Relaxed structures: Pnma GdScO3(100) on Fm-3m PbSe(110)

2 cells of GdScO3(100) on 3 of PbSe(110), with [010] along [1-1-2]; the film is strained by −2.4% and −4.9% in the plane and +2.8% along its normal. The learned potential PET-MAD placed the film on the substrate, for up to three pairs of terminations. DFT then relaxed up to 6 Å on each side of the interface, with the rest of the substrate held and the rest of the film rigid, and the same atoms of each slab alone.

The interface (28 Gd, 84 O, 33 Pb, 28 Sc and 33 Se atoms), relaxed in r2SCAN+rVV10:
206
Lattice="4.3452 6.145 0 -8.6904 6.145 0 0 0 57.6" pbc="T T F"
Se -0.003 2.987 7.238
Se -4.348 9.132 7.238
Se -0.003 9.132 7.238
Pb 0.002 0.197 7.276
Pb -4.344 6.342 7.276
Pb 0.002 6.342 7.276
Pb -2.175 3.083 9.182
Pb 2.17 3.083 9.182
Se -6.516 6.138 9.206
Se -2.171 6.138 9.206
Se 2.174 6.138 9.206
Pb -2.175 9.228 9.182
Pb 0.001 0.026 11.589
Se 0.002 3.039 11.59
Pb -4.344 6.171 11.589
Pb 0.001 6.171 11.589
Se -4.343 9.184 11.59
Se 0.002 9.185 11.59
Pb -2.173 3.072 13.672
Pb 2.173 3.073 13.672
Se -6.518 6.145 13.672
Se -2.173 6.145 13.672
Se 2.173 6.145 13.672
Pb -2.173 9.217 13.672
Pb 0 0 15.844
Se -4.345 3.072 15.844
Se 0 3.072 15.844
Pb -4.345 6.145 15.844
Pb 0 6.145 15.844
Se -4.345 9.217 15.844
Pb -2.173 3.072 18.017
Pb 2.173 3.073 18.017
Se -6.518 6.145 18.017
Se -2.173 6.145 18.017
Se 2.173 6.145 18.017
Pb -2.173 9.217 18.017
Pb 0 0 20.189
Se -4.345 3.072 20.189
Se 0 3.072 20.189
Pb -4.345 6.145 20.189
Pb 0 6.145 20.189
Se -4.345 9.217 20.189
Pb -2.173 3.072 22.362
Pb 2.173 3.073 22.362
Se -6.518 6.145 22.362
Se -2.173 6.145 22.362
Se 2.173 6.145 22.362
Pb -2.173 9.217 22.362
Se -0.031 3.079 24.439
Pb 0.021 0.055 24.466
Pb -4.312 6.082 24.532
Pb -0.092 6.132 24.509
Se -4.197 9.217 24.546
Se -0.056 9.205 24.51
Pb 2.141 3.057 26.579
Se -2.229 6.138 26.672
Se -6.501 6.125 26.79
Se 2.195 6.159 26.78
Pb -2.296 9.205 26.761
Pb -2.533 3.025 27.066
Se -0.04 2.941 28.354
Pb 0.035 0.13 28.625
Pb -0.02 5.697 28.75
Se -4.572 9.511 28.863
Pb -4.246 6.565 29.185
Se 0.159 8.594 29.574
O 0.868 5.006 30.985
O -5.42 5.359 30.964
O -3.466 7.823 31.047
O -0.975 2.187 31.177
O -2.399 5.218 31.452
O -6.645 8.189 31.482
Gd -2.987 10.149 31.507
Gd 1.581 7.115 31.666
Sc 2.383 3.955 31.854
Sc -4.063 4.112 31.878
O 3.383 5.718 31.945
Sc 0.411 1.091 32.021
Sc -1.89 7.105 32.016
Gd -0.761 4.046 32.291
O -1.333 9.054 32.331
Gd -5.044 7.058 32.459
O -2.942 2.752 33.099
O -7.231 5.729 33.107
O -0.194 6.578 33.111
O -4.569 9.521 33.059
O 1.489 4.224 33.692
O -0.163 1.802 33.822
O -4.512 4.971 33.762
O -2.864 7.255 33.8
Gd 3.736 5.445 34.382
O -1.255 4.398 34.541
Gd -0.618 8.588 34.456
O -5.635 7.479 34.629
Sc -1.804 2.48 34.886
Sc -6.167 5.542 34.899
Sc 0.362 5.564 34.867
Sc -3.982 8.62 34.9
O 2.022 6.683 35.135
O -2.352 9.764 35.209
Gd 1.371 2.554 35.342
Gd -2.967 5.584 35.333
O -3.417 3.073 36.028
O -7.805 6.12 36.023
O -0.722 6.889 36.025
O -5.106 9.967 35.996
O -0.73 2.278 36.714
O 0.898 4.602 36.714
O -5.075 5.351 36.714
O -3.447 7.674 36.714
Gd 1.394 7.126 37.401
Gd -2.951 10.198 37.401
O -2.303 5.136 37.511
O -6.648 8.208 37.511
Sc 0.378 0.93 37.836
Sc -3.967 4.003 37.836
Sc 2.552 4.001 37.836
Sc -1.793 7.074 37.836
O 3.062 5.939 38.162
O -1.284 9.012 38.162
Gd -0.635 3.952 38.267
Gd -4.98 7.025 38.267
O -2.856 2.654 38.955
O -7.202 5.726 38.955
O -0.136 6.471 38.952
O -4.481 9.543 38.952
O -0.137 1.864 39.667
O 1.49 4.188 39.665
O -4.482 4.936 39.667
O -2.855 7.26 39.665
Gd 3.711 5.487 40.354
Gd -0.634 8.559 40.354
O -1.282 4.404 40.459
O -5.627 7.476 40.459
Sc -1.793 2.465 40.783
Sc -6.138 5.538 40.783
Sc 0.381 5.539 40.782
Sc -3.964 8.611 40.782
O 2.043 6.672 41.109
O -2.302 9.745 41.109
Gd 1.394 2.516 41.218
Gd -2.952 5.588 41.218
O -3.448 3.068 41.904
O -7.793 6.141 41.904
O -0.725 6.887 41.907
O -5.07 9.96 41.907
O -0.73 2.278 42.613
O 0.898 4.602 42.614
O -5.075 5.351 42.613
O -3.447 7.674 42.614
Gd 1.394 7.126 43.3
Gd -2.951 10.198 43.3
O -2.303 5.136 43.41
O -6.648 8.208 43.41
Sc 0.378 0.93 43.736
Sc -3.967 4.003 43.736
Sc 2.552 4.001 43.735
Sc -1.793 7.074 43.735
O 3.062 5.939 44.061
O -1.284 9.012 44.061
Gd -0.635 3.952 44.166
Gd -4.98 7.025 44.166
O -2.856 2.654 44.855
O -7.202 5.726 44.855
O -0.136 6.471 44.851
O -4.481 9.543 44.851
O -0.139 1.891 45.52
O 1.483 4.169 45.524
O -4.484 4.963 45.52
O -2.862 7.241 45.524
Gd 3.727 5.475 46.21
Gd -0.618 8.547 46.21
O -1.256 4.394 46.384
O -5.601 7.466 46.384
Sc -1.771 2.431 46.663
Sc -6.117 5.503 46.663
Sc 0.424 5.529 46.663
Sc -3.922 8.602 46.663
O 2.076 6.646 47.032
O -2.269 9.718 47.032
Gd 1.369 2.534 47.094
Gd -2.977 5.606 47.094
O -3.433 3.05 47.733
O -7.778 6.123 47.733
O -0.713 6.89 47.733
O -5.058 9.962 47.733
O -0.634 2.235 48.401
O 0.986 4.522 48.4
O -4.979 5.308 48.401
O -3.36 7.594 48.4
Gd 1.517 7.04 49.287
Gd -2.828 10.113 49.287
O -2.489 5.264 49.389
O -6.834 8.337 49.389
Sc 0.432 0.737 49.517
Sc -3.913 3.81 49.517
Sc 2.754 4.018 49.517
Sc -1.591 7.09 49.517
Gd -0.758 4.039 49.781
Gd -5.103 7.111 49.781
O 3.135 5.896 50.054
O -1.211 8.968 50.054
O -2.468 2.757 50.414
O -6.813 5.83 50.414
O -0.118 6.082 50.415
O -4.463 9.155 50.415

The strained slab of Pnma GdScO3(100) alone (28 Gd, 84 O and 28 Sc atoms), relaxed in r2SCAN+rVV10:
140
Lattice="4.3452 6.145 0 -8.6904 6.145 0 0 0 33.6" pbc="T T F"
O -1.099 2.169 7.102
O 0.882 4.971 7.102
O -5.444 5.242 7.102
O -3.463 8.043 7.102
O -2.384 5.179 7.487
O -6.729 8.252 7.487
Gd 1.498 7.043 7.706
Gd -2.848 10.115 7.706
Sc 0.325 1.116 8.003
Sc 2.35 3.98 8.003
Sc -4.021 4.188 8.003
Sc -1.996 7.052 8.003
O 3.286 5.779 8.065
O -1.059 8.851 8.065
Gd -0.75 4.024 8.288
Gd -5.095 7.096 8.288
O -2.94 2.707 9.144
O -7.286 5.779 9.144
O -0.239 6.528 9.143
O -4.585 9.6 9.143
O -0.185 1.859 9.799
O 1.477 4.212 9.799
O -4.53 4.932 9.799
O -2.869 7.285 9.799
Gd 3.725 5.469 10.441
Gd -0.62 8.541 10.441
O -1.297 4.409 10.562
O -5.642 7.482 10.562
Sc -1.827 2.494 10.9
Sc 0.332 5.549 10.9
Sc -6.172 5.567 10.9
Sc -4.013 8.621 10.9
O 1.988 6.695 11.156
O -2.357 9.768 11.156
Gd 1.363 2.53 11.356
Gd -2.983 5.602 11.356
O -3.452 3.064 12.041
O -7.798 6.137 12.041
O -0.75 6.894 12.039
O -5.095 9.966 12.039
O -0.741 2.277 12.729
O 0.887 4.6 12.729
O -5.086 5.349 12.729
O -3.458 7.673 12.729
Gd 1.383 7.124 13.416
Gd -2.962 10.197 13.416
O -2.314 5.134 13.525
O -6.659 8.207 13.525
Sc 0.367 0.929 13.851
Sc -3.978 4.001 13.851
Sc 2.541 4 13.851
Sc -1.805 7.072 13.851
O 3.05 5.938 14.177
O -1.295 9.01 14.177
Gd -0.646 3.951 14.281
Gd -4.991 7.024 14.281
O -2.868 2.652 14.97
O -7.213 5.725 14.97
O -0.147 6.47 14.967
O -4.492 9.542 14.967
O -0.148 1.862 15.682
O 1.479 4.187 15.68
O -4.493 4.935 15.682
O -2.866 7.259 15.68
Gd 3.7 5.485 16.369
Gd -0.645 8.558 16.369
O -1.293 4.402 16.474
O -5.638 7.475 16.474
Sc -1.804 2.464 16.798
Sc -6.149 5.536 16.798
Sc 0.37 5.537 16.797
Sc -3.975 8.61 16.797
O 2.032 6.671 17.125
O -2.313 9.743 17.125
Gd 1.383 2.515 17.233
Gd -2.963 5.587 17.233
O -3.459 3.067 17.919
O -7.804 6.14 17.919
O -0.736 6.886 17.922
O -5.082 9.958 17.922
O -0.741 2.277 18.628
O 0.887 4.6 18.629
O -5.086 5.349 18.628
O -3.458 7.673 18.629
Gd 1.383 7.124 19.315
Gd -2.962 10.197 19.315
O -2.314 5.134 19.425
O -6.659 8.207 19.425
Sc 0.367 0.929 19.751
Sc -3.978 4.001 19.751
Sc 2.541 4 19.75
Sc -1.805 7.072 19.75
O 3.05 5.938 20.076
O -1.295 9.01 20.076
Gd -0.646 3.951 20.181
Gd -4.991 7.024 20.181
O -2.868 2.652 20.87
O -7.213 5.725 20.87
O -0.147 6.47 20.866
O -4.492 9.542 20.866
O -0.15 1.89 21.535
O 1.472 4.167 21.539
O -4.495 4.962 21.535
O -2.874 7.24 21.539
Gd 3.716 5.473 22.225
Gd -0.629 8.546 22.225
O -1.267 4.392 22.399
O -5.612 7.465 22.399
Sc -1.782 2.429 22.678
Sc -6.128 5.502 22.678
Sc 0.413 5.528 22.678
Sc -3.933 8.6 22.678
O 2.064 6.644 23.047
O -2.281 9.717 23.047
Gd 1.358 2.533 23.109
Gd -2.988 5.605 23.109
O -3.444 3.049 23.748
O -7.789 6.121 23.748
O -0.724 6.888 23.748
O -5.07 9.961 23.748
O -0.645 2.234 24.416
O 0.974 4.52 24.415
O -4.99 5.307 24.416
O -3.371 7.593 24.415
Gd 1.506 7.039 25.302
Gd -2.839 10.111 25.302
O -2.5 5.263 25.404
O -6.845 8.335 25.404
Sc 0.421 0.736 25.532
Sc -3.924 3.808 25.532
Sc 2.743 4.017 25.532
Sc -1.602 7.089 25.532
Gd -0.769 4.037 25.796
Gd -5.114 7.11 25.796
O 3.123 5.894 26.07
O -1.222 8.967 26.07
O -2.479 2.756 26.429
O -6.824 5.829 26.429
O -0.129 6.081 26.43
O -4.474 9.153 26.43
